Ca2Li3Ga (Cm)

Ca2Li3Ga was modelled from Ca2Au3Ga (Cm; itself a constructed crystal) by replacing Au by Li.

How was it computed?
The DFT code relaxed the cell in r2SCAN, with the DFT code's soft PAW datasets, plane waves to 500 eV, Gaussian smearing of 0.1 eV. A copy was also relaxed with the hybrid HSE06.

Computing times, on virtual CPUs of a shared AMD EPYC server
Method | k-points | One run
r2SCAN | 10×10×7 | 95 s on 1 CPU
r2SCAN+SOC | 10×10×7 | 8 min on 12 CPUs
HSE06 | 8×8×6 | 1.9 min on 6 CPUs
One run is the wall time to compute the 6-atom cell from scratch, at fixed geometry with those k-points, plus any analysis of its bands, orbitals and charges, which differs between methods.

The plasma energy is the unscreened one, from the bands' slopes on the Fermi surface, which was sampled on a fine grid of its own, and not on the k-mesh. It is not the plasmon's energy, which is shifted by transitions between bands. Among metals that have been measured, Drude fits to optical data mostly come within 10% of such values for simple and noble metals. They are up to about 40% lower for transition metals and their compounds, and lower still for strongly correlated ones. The mean over directions is a root mean square. The resistivity is only the part that phonons cause in a perfect, ordered crystal, by the Boltzmann equation with harmonic phonons and no thermal expansion. In tests, half of 74 compounds measured 1.1 to 2 times r2SCAN's value, or 1.2 to 2.1 times PBEsol's, in part from their defects. A quarter measured more, carbides often several times as much, and a few about a third less than was computed. The mean over directions is the inverse of the mean conductivity, and is near a polycrystal's value. HSE06 tends to make a metal's bands too wide and its moments too large, so a GGA is often nearer to measurement.

What does the calculation predict?
Property | Method and value
Formation energy (eV/atom) | r2SCAN gives −0.167, HSE06 gives −0.149
Volume per atom (Å³) | r2SCAN gives 24.89, HSE06 gives 25.18
Resistivity from phonons at 300 K (mean over directions), in μΩ cm | r2SCAN gives 51.3
Drude plasma energy (mean over directions), in eV | r2SCAN gives 3.04

It has no band gap in r2SCAN. It has none in HSE06 either.

What is known of its stability?
At 0 K, r2SCAN finds no imaginary vibration in a supercell of 108 atoms.

Where are the atoms?
The crystal is monoclinic (Cm). Its primitive cell in POSCAR format:
Ca2Li3Ga
1.0
5.4233 -2.4744 -0.1982
5.4233 2.4744 -0.1982
-5.111 0 5.7502
Ca Ga Li
2 1 3
Direct
0.0134 0.0134 0.0115
0.897 0.897 0.407
0.2743 0.2743 0.5805
0.6346 0.6346 0.4677
0.5969 0.5969 0.8012
0.3032 0.3032 0.9554